Relaxed structures from a DFT study of an adlayer of Cp on Ru/Si-terminated CsCl-type RuSi(110)

They can include metastable forms and reference structures, such as a clean host or a free molecule. Learned potentials proposed many of the starting structures, and made any amorphous part.

A slab (C20H20Ru56Si56), relaxed in rev-vdW-DF2 with the first 56 atoms held:
152
Lattice="14.3579 0 0 -4.786 11.8446 0 0 0 25" pbc="T T F"
Si 3.59 0 6
Si 10.768 0 6
Ru 1.196 0.846 6
Ru 8.375 0.846 6
Si 5.982 1.692 6
Si 13.161 1.692 6
Ru 3.59 2.538 6
Ru 10.768 2.538 6
Si 1.196 3.384 6
Si 8.375 3.384 6
Ru -1.196 4.23 6
Ru 5.982 4.23 6
Si 3.59 5.076 6
Si 10.768 5.076 6
Ru 1.196 5.922 6
Ru 8.375 5.922 6
Si -1.196 6.768 6
Si 5.982 6.768 6
Ru 3.59 7.614 6
Ru 10.768 7.614 6
Si 1.197 8.46 6
Si 8.375 8.46 6
Ru -1.196 9.306 6
Ru 5.982 9.306 6
Si -3.59 10.152 6
Si 3.59 10.152 6
Ru 1.197 10.999 6
Ru 8.375 10.999 6
Si 0 0 8.072
Si 7.179 0 8.072
Ru 4.786 0.846 8.072
Ru 11.965 0.846 8.072
Si 2.393 1.692 8.072
Si 9.572 1.692 8.072
Ru 0 2.538 8.072
Ru 7.179 2.538 8.072
Si 4.786 3.384 8.072
Si 11.965 3.384 8.072
Ru 2.393 4.23 8.072
Ru 9.572 4.23 8.072
Si 0 5.076 8.072
Si 7.179 5.076 8.072
Ru -2.393 5.922 8.072
Ru 4.786 5.922 8.072
Si 2.393 6.768 8.072
Si 9.572 6.768 8.072
Ru 0 7.614 8.072
Ru 7.179 7.614 8.072
Si -2.393 8.46 8.072
Si 4.786 8.46 8.072
Ru 2.393 9.306 8.072
Ru 9.572 9.306 8.072
Si 0 10.152 8.072
Si 7.179 10.152 8.072
Ru -2.393 10.999 8.072
Ru 4.786 10.999 8.072
Si 3.593 0.012 10.147
Ru 1.163 0.901 10.121
Ru 8.372 0.893 10.085
Ru 3.621 2.494 10.106
Ru 10.793 2.519 10.1
Ru -1.192 4.234 10.138
Ru 5.983 4.222 10.138
Ru 1.184 5.95 10.092
Ru 8.341 5.959 10.104
Ru 3.614 7.581 10.105
Ru 10.793 7.554 10.115
Si 8.375 8.451 10.14
Ru 6.027 9.258 10.112
Si -3.591 10.151 10.126
Ru 1.137 11.027 10.089
Ru 8.334 11.076 10.141
Si 10.759 0.017 10.182
Si 1.209 3.388 10.172
Si 8.376 3.373 10.174
Si 3.575 5.083 10.159
Si 10.758 5.071 10.168
Si 5.983 6.77 10.244
Si 1.199 8.443 10.18
Ru -1.167 9.216 10.153
Si 3.573 10.17 10.15
Si 6.001 1.659 10.274
Si 13.161 1.7 10.261
Si -1.196 6.758 10.263
Ru 9.535 9.288 12.033
Ru -2.364 11.008 12.036
Ru 2.423 4.229 12.093
Ru 9.552 4.239 12.095
Ru 2.372 9.343 12.074
Ru 4.779 10.976 12.078
Si 9.522 1.648 12.227
Si 2.39 1.699 12.2
Si 4.754 3.439 12.153
Si 11.918 3.442 12.161
Si 0.052 5.016 12.158
Si 7.205 5.027 12.162
Ru 4.8 5.954 12.246
Si 9.573 6.759 12.215
Si 4.746 8.495 12.218
Si 7.143 10.142 12.195
Si 0.044 10.189 12.183
Ru 4.787 0.92 12.317
Ru 11.93 0.964 12.297
Ru -0.021 2.55 12.288
Ru 7.17 2.503 12.29
Ru -2.377 5.917 12.285
Si 2.433 6.796 12.252
Ru 0.048 7.474 12.3
Ru 7.166 7.552 12.281
Si -2.454 8.555 12.351
Si -4.728 11.743 12.358
Si 2.476 11.733 12.717
C 14.191 0.154 14.291
C -2.213 8.311 14.285
C 12.693 0.282 14.38
C 0.329 1.576 14.355
C 12.338 1.651 14.444
C 5.049 1.81 14.442
C -0.777 2.46 14.426
C 6.278 2.637 14.43
C -1.618 6.003 14.424
C -0.37 6.803 14.443
C -2.719 6.892 14.354
C -0.716 8.174 14.373
C 5.428 0.449 14.529
C 7.394 1.77 14.511
C 5.262 6.309 14.486
C 6.654 6.818 14.476
C 6.925 0.345 14.574
H 1.317 1.819 14.746
H 7.512 6.173 14.669
H 10.649 6.656 14.744
H -0.08 8.974 14.749
H 4.084 2.206 14.757
H 6.29 3.676 14.754
H 5.041 5.291 14.82
H 7.277 11.323 14.758
H 11.404 2.026 14.861
H 8.375 2.078 14.869
H -0.717 3.448 14.877
H -1.685 5.014 14.872
H 0.56 6.423 14.866
C 6.613 8.179 14.876
H -0.012 11.506 14.898
C 4.462 7.411 14.969
H -2.687 9.038 14.957
H -4.476 11.276 14.966
H 3.382 7.371 15.113
H 7.49 8.794 15.074
C 5.261 8.53 15.164
H 2.579 11.544 15.344
H 4.909 9.524 15.438

A slab (C20H20Ru56Si56), relaxed in rev-vdW-DF2 with the first 56 atoms held:
152
Lattice="14.3579 0 0 -4.786 11.8446 0 0 0 25" pbc="T T F"
Si 3.59 0 6
Si 10.768 0 6
Ru 1.196 0.846 6
Ru 8.375 0.846 6
Si 5.982 1.692 6
Si 13.161 1.692 6
Ru 3.59 2.538 6
Ru 10.768 2.538 6
Si 1.196 3.384 6
Si 8.375 3.384 6
Ru -1.196 4.23 6
Ru 5.982 4.23 6
Si 3.59 5.076 6
Si 10.768 5.076 6
Ru 1.196 5.922 6
Ru 8.375 5.922 6
Si -1.196 6.768 6
Si 5.982 6.768 6
Ru 3.59 7.614 6
Ru 10.768 7.614 6
Si 1.197 8.46 6
Si 8.375 8.46 6
Ru -1.196 9.306 6
Ru 5.982 9.306 6
Si -3.59 10.152 6
Si 3.59 10.152 6
Ru 1.197 10.999 6
Ru 8.375 10.999 6
Si 0 0 8.072
Si 7.179 0 8.072
Ru 4.786 0.846 8.072
Ru 11.965 0.846 8.072
Si 2.393 1.692 8.072
Si 9.572 1.692 8.072
Ru 0 2.538 8.072
Ru 7.179 2.538 8.072
Si 4.786 3.384 8.072
Si 11.965 3.384 8.072
Ru 2.393 4.23 8.072
Ru 9.572 4.23 8.072
Si 0 5.076 8.072
Si 7.179 5.076 8.072
Ru -2.393 5.922 8.072
Ru 4.786 5.922 8.072
Si 2.393 6.768 8.072
Si 9.572 6.768 8.072
Ru 0 7.614 8.072
Ru 7.179 7.614 8.072
Si -2.393 8.46 8.072
Si 4.786 8.46 8.072
Ru 2.393 9.306 8.072
Ru 9.572 9.306 8.072
Si 0 10.152 8.072
Si 7.179 10.152 8.072
Ru -2.393 10.999 8.072
Ru 4.786 10.999 8.072
Si 10.788 0.01 10.141
Ru 1.212 0.852 10.109
Ru 8.339 0.89 10.118
Ru 3.59 2.538 10.134
Ru 10.768 2.538 10.079
Ru -1.16 4.187 10.116
Ru 5.967 4.226 10.108
Si 10.75 5.066 10.142
Ru 1.241 5.886 10.099
Ru 8.363 5.954 10.094
Ru 3.628 7.572 10.084
Ru 10.737 7.653 10.084
Si 1.197 8.461 10.122
Ru 6.016 9.268 10.084
Ru -1.234 9.35 10.084
Ru 1.153 11.034 10.098
Ru 8.389 10.966 10.094
Si 13.18 1.677 10.229
Si 8.357 3.4 10.229
Si 3.601 5.089 10.221
Si -1.193 6.741 10.155
Si 6.006 6.742 10.244
Si 8.376 8.46 10.227
Si -3.611 10.18 10.243
Si 3.587 10.18 10.155
Si -1.207 11.832 10.22
Si 5.983 1.685 10.251
Si 1.197 3.392 10.252
Ru 0.024 7.635 12.045
Ru 2.37 9.287 12.046
Ru 11.949 0.843 12.119
Si 2.399 1.604 12.135
Si 4.782 3.474 12.135
Ru 9.589 4.234 12.12
Ru 11.913 5.902 12.063
Si -2.338 8.377 12.078
Si 4.732 8.545 12.078
Ru 4.841 11.019 12.062
Si 9.567 1.691 12.227
Si 11.972 3.386 12.228
Si 9.528 6.723 12.234
Si 2.37 6.769 12.215
Si 0.024 10.153 12.214
Si 7.227 10.198 12.234
Ru 4.776 0.872 12.276
Ru 0.074 2.529 12.288
Ru 7.102 2.553 12.286
Ru 2.406 4.201 12.277
Ru 4.808 6.003 12.282
Ru 7.144 7.64 12.263
Ru 9.612 9.28 12.263
Ru -2.414 10.922 12.281
Si -0.115 5.191 12.487
Si 2.514 11.734 12.483
Si 14.231 0.051 12.733
Si 7.307 5.027 12.734
C 5.553 0.184 14.419
C 7.048 0.188 14.392
C 5.074 1.512 14.438
C 7.419 1.638 14.444
C 6.243 2.417 14.448
C 2.103 3.553 14.44
C 0.147 4.903 14.398
C 1.643 4.888 14.421
C 5.009 7.003 14.397
C 6.221 7.849 14.386
C 10.543 9.076 14.387
C -2.607 9.929 14.397
C 0.923 2.664 14.454
C -0.242 3.459 14.453
C 5.406 5.65 14.486
C 7.355 7.004 14.464
C 9.404 9.913 14.463
C -3.014 11.28 14.485
C 6.917 5.567 14.556
C -4.525 11.353 14.554
H 4.034 7.394 14.689
H 10.58 8.024 14.673
H 6.191 8.901 14.673
H -1.63 9.546 14.691
H 4.107 1.795 14.846
H 8.386 1.986 14.803
H -1.215 3.123 14.807
H 3.068 3.257 14.842
H 2.225 5.745 14.755
H 8.327 7.319 14.84
H 8.435 9.592 14.842
H 0.196 11.163 14.752
H 2.418 0.215 14.886
H 0.962 1.663 14.864
H 6.191 3.418 14.854
H 4.755 4.875 14.889
H -0.368 5.606 15.06
H 2.788 11.339 15.057
H 14.19 0.068 15.399
H 7.343 5.005 15.401

A slab (C25H25Ru56Si56), relaxed in rev-vdW-DF2 with the first 56 atoms held:
162
Lattice="14.3579 0 0 -4.786 11.8446 0 0 0 25" pbc="T T F"
Si 3.59 0 6
Si 10.768 0 6
Ru 1.196 0.846 6
Ru 8.375 0.846 6
Si 5.982 1.692 6
Si 13.161 1.692 6
Ru 3.59 2.538 6
Ru 10.768 2.538 6
Si 1.196 3.384 6
Si 8.375 3.384 6
Ru -1.196 4.23 6
Ru 5.982 4.23 6
Si 3.59 5.076 6
Si 10.768 5.076 6
Ru 1.196 5.922 6
Ru 8.375 5.922 6
Si -1.196 6.768 6
Si 5.982 6.768 6
Ru 3.59 7.614 6
Ru 10.768 7.614 6
Si 1.197 8.46 6
Si 8.375 8.46 6
Ru -1.196 9.306 6
Ru 5.982 9.306 6
Si -3.59 10.152 6
Si 3.59 10.152 6
Ru 1.197 10.999 6
Ru 8.375 10.999 6
Si 0 0 8.072
Si 7.179 0 8.072
Ru 4.786 0.846 8.072
Ru 11.965 0.846 8.072
Si 2.393 1.692 8.072
Si 9.572 1.692 8.072
Ru 0 2.538 8.072
Ru 7.179 2.538 8.072
Si 4.786 3.384 8.072
Si 11.965 3.384 8.072
Ru 2.393 4.23 8.072
Ru 9.572 4.23 8.072
Si 0 5.076 8.072
Si 7.179 5.076 8.072
Ru -2.393 5.922 8.072
Ru 4.786 5.922 8.072
Si 2.393 6.768 8.072
Si 9.572 6.768 8.072
Ru 0 7.614 8.072
Ru 7.179 7.614 8.072
Si -2.393 8.46 8.072
Si 4.786 8.46 8.072
Ru 2.393 9.306 8.072
Ru 9.572 9.306 8.072
Si 0 10.152 8.072
Si 7.179 10.152 8.072
Ru -2.393 10.999 8.072
Ru 4.786 10.999 8.072
Si 10.799 0.007 10.129
Ru 1.215 0.852 10.128
Ru 3.58 2.556 10.123
Ru 10.732 2.552 10.091
Ru -1.212 4.222 10.119
Ru 5.965 4.239 10.097
Ru 1.219 5.906 10.066
Ru 8.361 5.904 10.123
Ru 3.624 7.589 10.067
Ru 10.761 7.603 10.115
Si 1.179 8.454 10.116
Ru -1.23 9.335 10.085
Ru 6.024 9.261 10.09
Ru 1.154 11.045 10.133
Ru 8.401 10.961 10.089
Ru 8.313 0.886 10.152
Si 13.205 1.671 10.211
Si 1.19 3.422 10.241
Si 8.36 3.369 10.209
Si 3.581 5.101 10.187
Si 10.74 5.083 10.244
Si -1.205 6.728 10.199
Si 6 6.777 10.2
Si -3.615 10.155 10.246
Si 3.6 10.152 10.152
Si -1.204 11.817 10.218
Si 5.96 1.687 10.252
Si 8.389 8.444 10.257
Ru 2.365 9.26 12.036
Ru 4.861 11.008 12.047
Ru 11.969 0.829 12.094
Si 2.405 1.604 12.121
Si 12.027 3.306 12.091
Si 4.732 3.468 12.121
Si 7.21 5.06 12.122
Ru 0.017 7.628 12.07
Si -2.357 8.37 12.093
Si 9.584 1.649 12.22
Ru 9.582 4.142 12.249
Ru 2.405 4.299 12.233
Ru 4.803 5.973 12.189
Si 2.361 6.779 12.203
Si 4.734 8.527 12.159
Si 0.028 10.145 12.239
Ru 4.732 0.906 12.283
Ru 0.114 2.596 12.284
Ru 7.033 2.616 12.287
Ru 11.879 5.869 12.286
Ru 7.131 7.6 12.258
Ru 9.584 9.313 12.288
Si 7.216 10.178 12.257
Ru -2.387 10.876 12.278
Si 2.517 11.698 12.394
Si 14.282 0.113 12.638
Si -0.063 5.224 12.634
Si 9.466 6.823 12.68
C 5.537 0.234 14.348
C 7.039 0.244 14.28
C 10.425 3.939 14.348
C 5.057 1.563 14.429
C 7.405 1.704 14.358
C 6.221 2.482 14.434
C 1.307 2.687 14.432
C 2.391 3.675 14.388
C 9.278 4.766 14.404
C 11.61 4.812 14.379
C 1.797 4.956 14.414
C 6.398 6.558 14.419
C 10.413 9.245 14.426
C -2.663 9.976 14.406
C -2.942 11.359 14.443
C 0.069 3.345 14.507
C 0.314 4.837 14.5
C 9.691 6.214 14.514
C 11.203 6.154 14.489
C 4.956 6.351 14.456
C 9.365 10.188 14.475
C -4.44 11.571 14.491
H 7.102 5.758 14.614
H 10.475 2.898 14.671
H 3.399 3.473 14.736
H -1.801 4.455 14.741
H 2.311 5.863 14.723
C 6.674 7.928 14.667
H -1.723 9.522 14.725
H 0.207 11.216 14.733
H 2.569 0.227 14.832
H 1.461 1.674 14.767
H 8.368 2.024 14.754
H 8.332 4.4 14.799
H 4.553 5.402 14.818
H 10.332 8.253 14.841
H 8.36 9.994 14.839
H 4.11 1.82 14.896
H -0.816 2.864 14.921
H 6.163 3.485 14.861
H -2.514 6.924 14.917
C 4.405 7.629 14.889
H 3.344 7.843 15.023
H 7.654 8.292 14.956
C 5.417 8.562 14.994
H 2.777 11.414 14.97
H 5.287 9.623 15.207
H -0.056 0.382 15.276
H -0.164 5.446 15.279
H 9.243 6.749 15.366

A slab (C25H25Ru56Si56), relaxed in rev-vdW-DF2 with the first 56 atoms held:
162
Lattice="14.3579 0 0 -4.786 11.8446 0 0 0 25" pbc="T T F"
Si 3.59 0 6
Si 10.768 0 6
Ru 1.196 0.846 6
Ru 8.375 0.846 6
Si 5.982 1.692 6
Si 13.161 1.692 6
Ru 3.59 2.538 6
Ru 10.768 2.538 6
Si 1.196 3.384 6
Si 8.375 3.384 6
Ru -1.196 4.23 6
Ru 5.982 4.23 6
Si 3.59 5.076 6
Si 10.768 5.076 6
Ru 1.196 5.922 6
Ru 8.375 5.922 6
Si -1.196 6.768 6
Si 5.982 6.768 6
Ru 3.59 7.614 6
Ru 10.768 7.614 6
Si 1.197 8.46 6
Si 8.375 8.46 6
Ru -1.196 9.306 6
Ru 5.982 9.306 6
Si -3.59 10.152 6
Si 3.59 10.152 6
Ru 1.197 10.999 6
Ru 8.375 10.999 6
Si 0 0 8.072
Si 7.179 0 8.072
Ru 4.786 0.846 8.072
Ru 11.965 0.846 8.072
Si 2.393 1.692 8.072
Si 9.572 1.692 8.072
Ru 0 2.538 8.072
Ru 7.179 2.538 8.072
Si 4.786 3.384 8.072
Si 11.965 3.384 8.072
Ru 2.393 4.23 8.072
Ru 9.572 4.23 8.072
Si 0 5.076 8.072
Si 7.179 5.076 8.072
Ru -2.393 5.922 8.072
Ru 4.786 5.922 8.072
Si 2.393 6.768 8.072
Si 9.572 6.768 8.072
Ru 0 7.614 8.072
Ru 7.179 7.614 8.072
Si -2.393 8.46 8.072
Si 4.786 8.46 8.072
Ru 2.393 9.306 8.072
Ru 9.572 9.306 8.072
Si 0 10.152 8.072
Si 7.179 10.152 8.072
Ru -2.393 10.999 8.072
Ru 4.786 10.999 8.072
Ru 8.402 0.808 10.13
Ru 1.208 0.856 10.117
Ru 3.607 2.527 10.125
Ru -1.184 4.175 10.094
Ru 5.944 4.276 10.108
Si 10.783 5.084 10.12
Ru 1.241 5.88 10.104
Ru 8.334 5.974 10.086
Ru 3.606 7.599 10.084
Ru 10.745 7.646 10.078
Si 1.194 8.461 10.131
Ru 5.978 9.31 10.113
Ru -1.23 9.359 10.099
Ru 1.159 11.047 10.093
Ru 8.38 10.979 10.11
Si 5.982 1.695 10.17
Ru 10.802 2.458 10.151
Si 1.187 3.392 10.247
Si 8.364 3.397 10.153
Si 3.594 5.089 10.217
Si -1.173 6.736 10.16
Si 5.99 6.769 10.228
Si 8.386 8.459 10.206
Si -3.613 10.18 10.247
Si 3.578 10.153 10.176
Si -1.208 11.831 10.245
Si 5.999 11.835 10.246
Si 13.188 1.663 10.276
Ru 9.596 4.289 12.024
Si 2.402 1.617 12.118
Ru 7.138 2.561 12.079
Ru 11.953 5.912 12.066
Ru 0.032 7.636 12.062
Si -2.327 8.374 12.089
Si 4.713 8.523 12.123
Ru 2.333 9.303 12.076
Si 7.257 10.116 12.133
Si 4.792 3.422 12.158
Si 11.988 3.419 12.214
Si 9.563 6.743 12.204
Si 2.362 6.768 12.227
Si 2.397 11.8 12.167
Ru 11.991 0.745 12.301
Ru 4.824 0.845 12.256
Si 9.513 1.825 12.284
Ru 0.052 2.576 12.307
Ru 2.442 4.165 12.264
Ru 4.767 6.039 12.261
Ru 7.137 7.637 12.257
Ru 9.638 9.245 12.268
Si 0.005 10.147 12.272
Ru -2.44 10.958 12.293
Ru 4.824 10.966 12.251
Si 7.276 4.993 12.486
Si -0.096 5.209 12.571
Si 14.326 0.068 12.782
C 9.621 1.545 14.207
C 9.133 0.127 14.275
C 11.108 1.433 14.349
C 11.475 0.071 14.445
C 2.213 3.493 14.427
C 1.782 4.842 14.421
C 0.286 4.899 14.448
C 6.953 5.35 14.376
C 5.45 5.487 14.395
C 7.447 6.77 14.387
C 5.1 6.858 14.411
C 6.344 7.656 14.403
C 10.537 9.014 14.374
C -2.596 9.839 14.386
C 5.454 11.097 14.399
C 4.962 0.991 14.53
H 3.918 1.329 14.521
C 1.009 2.636 14.46
C -0.134 3.461 14.488
C 9.42 9.88 14.466
C -2.964 11.197 14.508
C -4.468 11.309 14.593
H 3.349 11.727 14.638
H 10.554 7.965 14.67
H -1.628 9.421 14.658
H 9.109 2.279 14.84
H 11.693 2.252 14.756
H 5.953 3.014 14.821
H 3.175 3.155 14.811
H 4.803 4.708 14.795
H 2.395 5.678 14.755
H 8.438 7.024 14.76
H 4.154 7.26 14.777
H 6.391 8.667 14.797
H 8.452 9.556 14.846
H 2.485 0.095 14.946
H 1.033 1.629 14.858
H -1.095 3.159 14.891
H 5.375 10.124 14.877
H 7.588 11.572 14.946
C 5.935 1.958 15.065
H 7.402 4.673 15.115
H -0.182 5.588 15.16
H -0.102 10.673 15.153
C 0.451 11.602 15.26
H 14.297 0 15.48
C 6.713 1.334 16.013
C 1.503 11.808 16.123
H 7.517 1.791 16.589
H 1.937 11.064 16.791

A slab (C25H25Ru56Si56), relaxed in rev-vdW-DF2 with the first 56 atoms held:
162
Lattice="14.3579 0 0 -4.786 11.8446 0 0 0 25" pbc="T T F"
Si 3.59 0 6
Si 10.768 0 6
Ru 1.196 0.846 6
Ru 8.375 0.846 6
Si 5.982 1.692 6
Si 13.161 1.692 6
Ru 3.59 2.538 6
Ru 10.768 2.538 6
Si 1.196 3.384 6
Si 8.375 3.384 6
Ru -1.196 4.23 6
Ru 5.982 4.23 6
Si 3.59 5.076 6
Si 10.768 5.076 6
Ru 1.196 5.922 6
Ru 8.375 5.922 6
Si -1.196 6.768 6
Si 5.982 6.768 6
Ru 3.59 7.614 6
Ru 10.768 7.614 6
Si 1.197 8.46 6
Si 8.375 8.46 6
Ru -1.196 9.306 6
Ru 5.982 9.306 6
Si -3.59 10.152 6
Si 3.59 10.152 6
Ru 1.197 10.999 6
Ru 8.375 10.999 6
Si 0 0 8.072
Si 7.179 0 8.072
Ru 4.786 0.846 8.072
Ru 11.965 0.846 8.072
Si 2.393 1.692 8.072
Si 9.572 1.692 8.072
Ru 0 2.538 8.072
Ru 7.179 2.538 8.072
Si 4.786 3.384 8.072
Si 11.965 3.384 8.072
Ru 2.393 4.23 8.072
Ru 9.572 4.23 8.072
Si 0 5.076 8.072
Si 7.179 5.076 8.072
Ru -2.393 5.922 8.072
Ru 4.786 5.922 8.072
Si 2.393 6.768 8.072
Si 9.572 6.768 8.072
Ru 0 7.614 8.072
Ru 7.179 7.614 8.072
Si -2.393 8.46 8.072
Si 4.786 8.46 8.072
Ru 2.393 9.306 8.072
Ru 9.572 9.306 8.072
Si 0 10.152 8.072
Si 7.179 10.152 8.072
Ru -2.393 10.999 8.072
Ru 4.786 10.999 8.072
Ru 1.238 0.792 10.099
Ru 8.335 0.867 10.1
Si 13.139 1.683 10.121
Ru 3.634 2.461 10.121
Ru 10.754 2.592 10.08
Si 1.196 3.374 10.139
Ru 5.999 4.195 10.085
Ru -1.231 4.311 10.148
Si 3.611 5.083 10.118
Ru 8.37 5.918 10.116
Ru 1.161 5.975 10.116
Ru 10.773 7.641 10.109
Ru 3.58 7.652 10.088
Ru -1.183 9.304 10.116
Ru 6.006 9.275 10.109
Ru 1.218 10.967 10.118
Ru 8.396 10.971 10.08
Si 10.734 0.032 10.178
Si 5.98 1.688 10.217
Si 8.39 3.373 10.244
Si -1.213 6.774 10.244
Si 5.994 6.783 10.193
Si 1.204 8.45 10.222
Si 8.405 8.439 10.248
Si -3.594 10.157 10.21
Si 3.607 10.156 10.185
Si -1.194 11.837 10.238
Si 10.741 5.104 10.268
Ru -0.035 2.489 12.018
Ru 2.451 4.243 12.012
Ru 11.96 0.868 12.079
Si 7.133 5.156 12.108
Ru 4.767 5.905 12.076
Si -2.466 8.497 12.139
Si 0.047 10.088 12.139
Si 7.138 10.25 12.1
Ru 4.763 11.001 12.126
Si -0.009 0.03 12.206
Si 7.199 0.025 12.163
Si 4.773 3.385 12.224
Si 11.928 3.353 12.211
Si 2.398 6.747 12.2
Si 4.794 8.405 12.222
Ru 2.458 9.275 12.238
Ru 4.83 0.724 12.271
Ru 7.138 2.606 12.255
Ru 9.526 4.183 12.303
Si 0.095 4.948 12.301
Ru -2.429 6.013 12.297
Ru -0.055 7.634 12.271
Ru 7.228 7.667 12.278
Ru 9.52 9.373 12.264
Ru -2.334 10.974 12.266
Si 2.307 1.81 12.409
Si 9.669 1.586 12.661
Si 9.598 6.698 12.765
C -0.074 5.207 14.226
C 2.597 1.475 14.308
C -1.565 5.291 14.343
C 0.38 6.634 14.315
C 2.117 0.049 14.36
C 4.098 1.36 14.365
C 7.698 2.045 14.437
C 7.328 3.408 14.397
C 8.561 4.216 14.434
C -1.962 6.644 14.445
C -0.744 7.485 14.423
C 7.387 8.799 14.354
C 8.622 9.608 14.361
C -1.554 11.023 14.416
C -0.318 11.837 14.425
C 9.197 1.923 14.512
C 9.668 3.346 14.512
C 7.729 7.435 14.482
C 9.726 8.726 14.458
C 2.682 9.239 14.525
C 9.234 7.304 14.577
H 1.59 9.226 14.649
H 6.416 9.216 14.609
H 6.365 3.809 14.715
H 12.221 4.455 14.734
H 1.361 6.895 14.696
H 8.614 10.654 14.668
H -3.657 11.64 14.742
H 7.022 1.274 14.796
H 4.712 2.171 14.754
H 8.567 5.224 14.822
H 10.697 9.032 14.848
H -1.592 10.023 14.84
H 0.617 11.46 14.842
H 3.023 11.453 14.839
H 10.634 3.624 14.921
H 0.437 4.478 14.866
H 7.04 6.695 14.89
H 11.486 6.967 14.939
H -0.701 8.463 14.899
H 2.131 2.179 15.01
H 3.233 7.079 15.015
C 3.394 10.445 14.967
C 3.447 8.142 15.116
H 9.616 1.254 15.273
H 9.599 6.771 15.471
C 4.495 10.084 15.72
C 4.516 8.652 15.819
H 5.214 10.765 16.175
H 5.263 8.064 16.352

A slab (C30H30Ru56Si56), relaxed in rev-vdW-DF2 with the first 56 atoms held:
172
Lattice="14.3579 0 0 -4.786 11.8446 0 0 0 25" pbc="T T F"
Si 3.59 0 6
Si 10.768 0 6
Ru 1.196 0.846 6
Ru 8.375 0.846 6
Si 5.982 1.692 6
Si 13.161 1.692 6
Ru 3.59 2.538 6
Ru 10.768 2.538 6
Si 1.196 3.384 6
Si 8.375 3.384 6
Ru -1.196 4.23 6
Ru 5.982 4.23 6
Si 3.59 5.076 6
Si 10.768 5.076 6
Ru 1.196 5.922 6
Ru 8.375 5.922 6
Si -1.196 6.768 6
Si 5.982 6.768 6
Ru 3.59 7.614 6
Ru 10.768 7.614 6
Si 1.197 8.46 6
Si 8.375 8.46 6
Ru -1.196 9.306 6
Ru 5.982 9.306 6
Si -3.59 10.152 6
Si 3.59 10.152 6
Ru 1.197 10.999 6
Ru 8.375 10.999 6
Si 0 0 8.072
Si 7.179 0 8.072
Ru 4.786 0.846 8.072
Ru 11.965 0.846 8.072
Si 2.393 1.692 8.072
Si 9.572 1.692 8.072
Ru 0 2.538 8.072
Ru 7.179 2.538 8.072
Si 4.786 3.384 8.072
Si 11.965 3.384 8.072
Ru 2.393 4.23 8.072
Ru 9.572 4.23 8.072
Si 0 5.076 8.072
Si 7.179 5.076 8.072
Ru -2.393 5.922 8.072
Ru 4.786 5.922 8.072
Si 2.393 6.768 8.072
Si 9.572 6.768 8.072
Ru 0 7.614 8.072
Ru 7.179 7.614 8.072
Si -2.393 8.46 8.072
Si 4.786 8.46 8.072
Ru 2.393 9.306 8.072
Ru 9.572 9.306 8.072
Si 0 10.152 8.072
Si 7.179 10.152 8.072
Ru -2.393 10.999 8.072
Ru 4.786 10.999 8.072
Ru 8.408 0.802 10.13
Ru 1.211 0.859 10.121
Ru 3.618 2.524 10.12
Ru 10.793 2.477 10.148
Si 8.366 3.398 10.14
Ru -1.212 4.222 10.118
Ru 5.951 4.283 10.106
Ru 1.236 5.879 10.102
Ru 8.345 5.972 10.091
Ru 3.605 7.597 10.086
Ru 10.779 7.594 10.116
Si 1.196 8.458 10.13
Ru -1.229 9.342 10.1
Ru 5.975 9.312 10.112
Ru 1.16 11.044 10.097
Ru 8.375 10.992 10.104
Si 5.981 1.69 10.16
Si 1.194 3.401 10.239
Si 3.598 5.093 10.206
Si 10.776 5.084 10.168
Si -1.166 6.737 10.21
Si 5.992 6.772 10.221
Si 8.382 8.462 10.193
Si -3.608 10.18 10.233
Si 3.581 10.152 10.176
Si -1.203 11.821 10.243
Si 6.002 11.841 10.235
Si 13.199 1.673 10.256
Si 2.417 1.615 12.109
Ru 7.136 2.553 12.065
Si 12.003 3.375 12.133
Ru 9.551 4.27 12.053
Ru 0.057 7.644 12.082
Si -2.32 8.394 12.111
Si 4.717 8.525 12.125
Ru 2.342 9.307 12.077
Si 7.241 10.123 12.124
Si 4.806 3.412 12.151
Ru 2.47 4.176 12.241
Si 2.373 6.773 12.232
Si 9.542 6.776 12.177
Ru 7.138 7.635 12.247
Ru 9.605 9.282 12.23
Si 2.39 11.796 12.169
Ru 4.819 0.84 12.258
Ru 11.986 0.786 12.289
Si 9.494 1.792 12.271
Ru 0.069 2.597 12.299
Ru 11.933 5.921 12.264
Ru 4.776 6.037 12.254
Si 0.016 10.15 12.298
Ru -2.433 10.935 12.284
Ru 4.847 10.978 12.259
Si 7.217 4.989 12.469
Si -0.008 5.231 12.623
Si -0.034 0.086 12.743
C 9.6 1.578 14.205
C 9.159 0.144 14.282
C 11.092 1.517 14.335
C 10.433 9.028 14.33
C 11.506 0.169 14.435
C 1.163 2.573 14.42
C 2.358 3.438 14.382
C 1.916 4.783 14.399
H 12.427 4.756 14.441
C 6.951 5.349 14.368
C 5.446 5.474 14.386
C 5.082 6.843 14.398
C 7.432 6.776 14.375
C 6.322 7.651 14.389
C -2.666 9.8 14.365
C 9.358 9.941 14.425
C 5.51 11.154 14.401
C 4.965 0.932 14.533
H 3.921 1.267 14.528
C 0.01 3.381 14.485
C 0.423 4.83 14.473
C 11.774 5.628 14.54
C -2.974 11.172 14.488
H 10.396 7.988 14.635
C -4.473 11.347 14.559
H 3.386 11.714 14.65
H 11.651 2.362 14.733
H 9.848 4.44 14.73
H 2.525 5.617 14.745
H -1.724 9.344 14.666
H 1.204 1.562 14.802
H 9.066 2.292 14.842
H 3.325 3.1 14.752
H 4.808 4.687 14.786
H 8.417 7.029 14.761
H 4.138 7.238 14.774
H 6.358 8.66 14.788
H 8.373 9.654 14.792
H 2.504 0.03 14.947
H 5.968 2.948 14.854
H 5.469 10.185 14.893
H 7.625 11.706 14.95
H -0.914 3.044 14.951
C 5.938 1.889 15.089
H 7.405 4.681 15.112
C 10.471 5.252 15.113
H -0.116 10.607 15.128
C 0.445 11.531 15.247
H 0.008 5.453 15.271
H -1.109 7.162 15.332
H 14.306 0.058 15.438
C -2.066 6.655 15.451
C 6.709 1.247 16.03
C 1.494 11.719 16.117
C 10.244 5.997 16.246
C 11.381 6.864 16.457
H 7.513 1.692 16.617
H 1.92 10.965 16.779
H 9.373 5.93 16.899
H -2.876 7.574 17.278
